Relaxed structures: Sb(0001) on ZrSiO4(101) (zircon structure)

The metal film is strained to fit the substrate, and the learned potential PET-MAD placed it. DFT then relaxed the substrate's upper half and the film's two nearest planes, with the rest of the film rigid.

The strained film alone (54 Sb atoms), relaxed in r2SCAN+rVV10:
54
Lattice="2.3219 10.616 0 -12.7081 5.308 0 0 0 30.3925" pbc="T T F"
Sb -2.015 5.669 15.643
Sb -6.9 11.573 15.647
Sb -1.354 1.582 15.719
Sb -5.65 3.325 15.736
Sb -9.856 5.087 15.686
Sb -6.263 7.433 15.681
Sb 1.601 8.055 15.693
Sb -10.481 9.2 15.671
Sb -2.676 9.833 15.672
Sb -3.034 3.471 17.202
Sb -7.294 5.239 17.218
Sb 0.573 5.811 17.152
Sb -11.48 6.992 17.21
Sb -3.656 7.579 17.161
Sb -7.902 9.355 17.172
Sb -0.077 9.951 17.166
Sb -4.351 11.705 17.203
Sb -8.529 13.473 17.193
Sb -0.603 3.53 19.536
Sb -4.839 5.299 19.536
Sb -9.075 7.068 19.536
Sb -1.241 7.658 19.536
Sb -5.477 9.427 19.536
Sb -9.713 11.197 19.536
Sb -1.879 11.786 19.536
Sb -6.115 13.556 19.536
Sb -10.351 15.325 19.536
Sb -1.589 1.367 21.046
Sb -5.825 3.136 21.046
Sb -10.061 4.906 21.046
Sb -2.227 5.496 21.046
Sb -6.463 7.265 21.046
Sb 1.371 7.855 21.046
Sb -10.699 9.034 21.046
Sb -2.866 9.624 21.046
Sb -7.101 11.393 21.046
Sb -3.214 3.333 23.317
Sb -7.45 5.102 23.317
Sb 0.384 5.692 23.317
Sb -11.686 6.872 23.317
Sb -3.852 7.461 23.317
Sb -8.088 9.231 23.317
Sb -0.254 9.821 23.317
Sb -4.49 11.59 23.317
Sb -8.726 13.359 23.317
Sb -0.603 3.53 24.827
Sb -4.839 5.299 24.827
Sb -9.075 7.068 24.827
Sb -1.241 7.658 24.827
Sb -5.477 9.427 24.827
Sb -9.713 11.197 24.827
Sb -1.879 11.786 24.827
Sb -6.115 13.556 24.827
Sb -10.351 15.325 24.827

The substrate's slab alone (80 O, 20 Si and 20 Zr atoms), relaxed in r2SCAN+rVV10:
120
Lattice="2.3219 10.616 0 -12.7081 5.308 0 0 0 30.3925" pbc="T T F"
O -3.747 3.21 5.5
O -7.74 5.307 5.5
O -2.192 5.307 5.5
O -10.908 8.518 5.5
O -5.36 8.518 5.5
O 0.188 8.518 5.5
O -9.352 10.615 5.5
O -3.805 10.615 5.5
O 1.743 10.615 5.5
O -6.973 13.826 5.5
Zr -11.9 6.766 5.588
Zr -6.353 6.766 5.588
Zr -0.805 6.766 5.588
Zr -7.965 12.074 5.588
Zr -2.418 12.074 5.588
O -6.362 2.661 5.89
O -0.815 2.661 5.89
O -7.975 7.969 5.89
O -2.428 7.969 5.89
O -9.588 13.277 5.89
Si -8.993 4.612 6.243
Si -3.446 4.612 6.243
Si -10.606 9.92 6.243
Si -5.059 9.92 6.243
Si 0.489 9.92 6.243
O -10.334 5.605 6.271
O -4.786 5.605 6.271
O 0.762 5.605 6.271
O -6.399 10.913 6.271
O -0.851 10.913 6.271
Si -0.754 2.615 7.475
Si -7.915 7.924 7.475
Si -2.367 7.924 7.475
Si -9.528 13.232 7.475
Si -3.98 13.232 7.475
O -12.132 6.937 7.636
O -6.585 6.937 7.636
O -1.037 6.937 7.636
O -8.198 12.245 7.636
O -2.65 12.245 7.636
O -8.869 4.519 7.909
O -3.321 4.519 7.909
O -10.482 9.827 7.909
O -4.934 9.827 7.909
O 0.614 9.827 7.909
O -2.031 2.037 8.271
O -6.119 4.005 8.271
O -0.572 4.005 8.271
O -9.192 7.345 8.271
O -3.644 7.345 8.271
O -7.732 9.313 8.271
O -2.184 9.313 8.271
O -10.805 12.653 8.271
O -5.257 12.653 8.271
O -9.345 14.621 8.271
Zr -10.612 5.811 8.592
Zr -5.064 5.811 8.592
Zr 0.483 5.811 8.592
Zr -6.677 11.119 8.592
Zr -1.13 11.118 8.592
Zr -7.92 3.815 9.66
Zr -2.373 3.815 9.66
Zr -9.533 9.123 9.66
Zr -3.986 9.123 9.66
Zr 1.562 9.123 9.66
O -3.76 2.258 9.989
O -12.381 5.596 9.989
O -6.834 5.596 9.989
O -1.286 5.596 9.989
O -10.921 7.566 9.989
O -5.373 7.566 9.989
O 0.174 7.566 9.989
O -8.447 10.904 9.989
O -2.899 10.904 9.989
O -6.986 12.874 9.989
O -9.634 5.085 10.377
O -4.087 5.085 10.377
O -11.247 10.393 10.377
O -5.699 10.394 10.377
O -0.152 10.393 10.377
O -6.379 2.672 10.629
O -0.831 2.672 10.629
O -7.991 7.98 10.629
O -2.444 7.98 10.629
O -9.604 13.288 10.629
Si -12.207 6.993 10.777
Si -6.66 6.993 10.777
Si -1.112 6.993 10.777
Si -8.272 12.301 10.777
Si -2.725 12.301 10.777
O -8.172 4.001 12.004
O -2.624 4.001 12.004
O -9.785 9.309 12.004
O -4.237 9.309 12.004
O 1.311 9.309 12.004
Si -9.507 4.991 12.053
Si -3.959 4.991 12.053
Si -11.12 10.299 12.053
Si -5.572 10.299 12.053
Si -0.024 10.299 12.053
O -12.14 6.943 12.363
O -6.592 6.943 12.363
O -1.045 6.943 12.363
O -8.205 12.251 12.363
O -2.658 12.251 12.363
Zr -6.601 2.837 12.671
Zr -1.053 2.837 12.671
Zr -8.214 8.145 12.671
Zr -2.666 8.145 12.671
Zr -9.827 13.453 12.671
O -2.047 1.086 12.786
O -5.215 4.296 12.786
O 0.333 4.296 12.786
O -9.207 6.394 12.786
O -3.659 6.394 12.786
O -6.828 9.604 12.786
O -1.28 9.604 12.786
O -10.82 11.702 12.786
O -5.272 11.702 12.786
O -8.441 14.912 12.786

The strained film alone (54 Sb atoms), relaxed in r2SCAN+rVV10:
54
Lattice="2.3219 10.616 0 -12.7081 5.308 0 0 0 30.3925" pbc="T T F"
Sb -1.218 1.687 14.909
Sb -5.454 3.456 14.909
Sb -9.69 5.226 14.909
Sb -1.856 5.815 14.909
Sb -6.092 7.585 14.909
Sb 1.742 8.174 14.909
Sb -10.328 9.354 14.909
Sb -2.494 9.944 14.909
Sb -6.73 11.713 14.909
Sb -2.87 3.59 16.412
Sb -7.106 5.36 16.412
Sb 0.728 5.949 16.412
Sb -11.342 7.129 16.412
Sb -3.508 7.719 16.412
Sb -7.744 9.488 16.412
Sb 0.09 10.078 16.412
Sb -4.146 11.847 16.412
Sb -8.382 13.616 16.412
Sb -0.44 3.656 18.754
Sb -4.676 5.425 18.754
Sb -8.912 7.195 18.754
Sb -1.078 7.785 18.754
Sb -5.314 9.554 18.754
Sb -9.55 11.323 18.754
Sb -1.716 11.913 18.754
Sb -5.952 13.682 18.754
Sb -10.188 15.452 18.754
Sb -1.426 1.494 20.265
Sb -5.662 3.263 20.265
Sb -9.898 5.032 20.265
Sb -2.064 5.622 20.265
Sb -6.3 7.391 20.265
Sb 1.534 7.981 20.265
Sb -10.536 9.161 20.265
Sb -2.702 9.75 20.265
Sb -6.938 11.52 20.265
Sb -3.051 3.459 22.536
Sb -7.287 5.229 22.536
Sb 0.547 5.819 22.536
Sb -11.523 6.998 22.536
Sb -3.689 7.588 22.536
Sb -7.925 9.357 22.536
Sb -0.091 9.947 22.536
Sb -4.327 11.716 22.536
Sb -8.563 13.486 22.536
Sb -0.44 3.656 24.046
Sb -4.676 5.425 24.046
Sb -8.912 7.195 24.046
Sb -1.078 7.785 24.046
Sb -5.314 9.554 24.046
Sb -9.55 11.323 24.046
Sb -1.716 11.913 24.046
Sb -5.952 13.682 24.046
Sb -10.188 15.452 24.046
